Relaxed crystal structures

NbNi3 (Pmmn), relaxed in PBE:
{"group": "Pmmn", "origin": 2, "cell": {"a": 4.253, "b": 5.118, "c": 4.555}, "sites": [["Nb", "2a", 0.25, 0.25, 0.151], ["Ni", "2b", 0.25, 0.75, 0.1822], ["Ni", "4e", 0.25, 0.0007, 0.6594]]}

NbNiB (Pnma), relaxed in PBE:
{"group": "Pnma", "cell": {"a": 5.877, "b": 3.327, "c": 6.814}, "sites": [["Nb", "4c", 0.0288, 0.25, 0.6783], ["Ni", "4c", 0.1421, 0.25, 0.0562], ["B", "4c", 0.7639, 0.25, 0.1236]]}

NbNi3B4 (P63/m), relaxed in PBE:
{"group": "P6_3/m", "cell": {"a": 7.29, "c": 3.155}, "sites": [["Nb", "2c", "1/3", "2/3", 0.25], ["Ni", "6h", 0.3104, 0.2186, 0.25], ["B", "6h", 0.471, 0.0387, 0.25], ["B", "2b", 0, 0, 0]]}

NbCo3B4 (P63/m), relaxed in PBE:
{"group": "P6_3/m", "cell": {"a": 7.136, "c": 3.206}, "sites": [["Nb", "2c", "1/3", "2/3", 0.25], ["Co", "6h", 0.3166, 0.241, 0.25], ["B", "6h", 0.456, 0.0432, 0.25], ["B", "2b", 0, 0, 0]]}

TaNbNi2B2 (Pmc21), relaxed in PBE:
{"group": "Pmc2_1", "cell": {"a": 3.325, "b": 6.808, "c": 5.871}, "sites": [["Nb", "2a", 0, 0.4289, 0.029], ["Ta", "2b", 0.5, 0.0721, 0.9709], ["Ni", "2a", 0, 0.8074, 0.1419], ["Ni", "2b", 0.5, 0.6946, 0.8579], ["B", "2a", 0, 0.8746, 0.7616], ["B", "2b", 0.5, 0.6261, 0.2373]]}

Nb2Ni6B7 (P-3), relaxed in PBE:
{"group": "P-3", "cell": {"a": 7.258, "c": 3.06}, "sites": [["Nb", "2d", "1/3", "2/3", 0.2526], ["Ni", "6g", 0.3041, 0.2179, 0.2431], ["B", "6g", 0.4671, 0.0388, 0.2514], ["B", "1a", 0, 0, 0]]}

NbNi2B2 (C2/m), relaxed in PBE:
{"group": "C2/m", "cell": {"a": 8.599, "b": 3.085, "c": 3.913, "beta": 103.3}, "sites": [["Nb", "2a", 0, 0, 0], ["Ni", "4i", 0.3518, 0, 0.4293], ["B", "4i", 0.7286, 0, 0.1042]]}

NbWNi2B2 (Pmc21), relaxed in PBE:
{"group": "Pmc2_1", "cell": {"a": 3.304, "b": 6.724, "c": 5.803}, "sites": [["Nb", "2a", 0, 0.4232, 0.029], ["W", "2b", 0.5, 0.0748, 0.9688], ["Ni", "2a", 0, 0.8078, 0.1433], ["Ni", "2b", 0.5, 0.6954, 0.8556], ["B", "2a", 0, 0.885, 0.7651], ["B", "2b", 0.5, 0.6325, 0.2324]]}

WNiB (Pnma), relaxed in PBE:
{"group": "Pnma", "cell": {"a": 5.742, "b": 3.278, "c": 6.649}, "sites": [["W", "4c", 0.0287, 0.25, 0.1696], ["Ni", "4c", 0.1458, 0.25, 0.5578], ["B", "4c", 0.2696, 0.25, 0.8698]]}

NbW2Ni3B3 (Amm2), relaxed in PBE:
{"group": "Amm2", "cell": {"a": 3.298, "b": 10.117, "c": 5.767}, "sites": [["Nb", "2b", 0.5, 0, 0.587], ["W", "4e", 0.5, 0.2938, 0.7029], ["Ni", "2a", 0, 0, 0.25], ["Ni", "4d", 0, 0.1234, 0.8724], ["B", "2b", 0.5, 0, 0.0138], ["B", "4d", 0, 0.3271, -0.0044]]}

NbReNi2B2 (Pmc21), relaxed in PBE:
{"group": "Pmc2_1", "cell": {"a": 3.306, "b": 6.676, "c": 5.749}, "sites": [["Nb", "2a", 0, 0.4206, 0.029], ["Re", "2b", 0.5, 0.0811, 0.9714], ["Ni", "2a", 0, 0.8102, 0.1442], ["Ni", "2b", 0.5, 0.6948, 0.8547], ["B", "2a", 0, 0.8897, 0.7707], ["B", "2b", 0.5, 0.6373, 0.2289]]}

Nb2Ni3Si (P63/mmc), relaxed in PBE:
{"group": "P6_3/mmc", "cell": {"a": 4.864, "c": 7.686}, "sites": [["Nb", "4f", "1/3", "2/3", 0.0594], ["Ni", "6h", 0.831, 0.662, 0.25], ["Si", "2a", 0, 0, 0]]}

NbWNi2B2 (P21/m), relaxed in PBE:
{"group": "P2_1/m", "cell": {"a": 5.816, "b": 3.303, "c": 6.711, "beta": 90.52}, "sites": [["W", "2e", 0.0299, 0.25, 0.6724], ["Nb", "2e", 0.5298, 0.25, 0.8227], ["Ni", "2e", 0.1429, 0.25, 0.057], ["Ni", "2e", 0.6457, 0.25, 0.4449], ["B", "2e", 0.7729, 0.25, 0.1305], ["B", "2e", 0.258, 0.25, 0.3768]]}
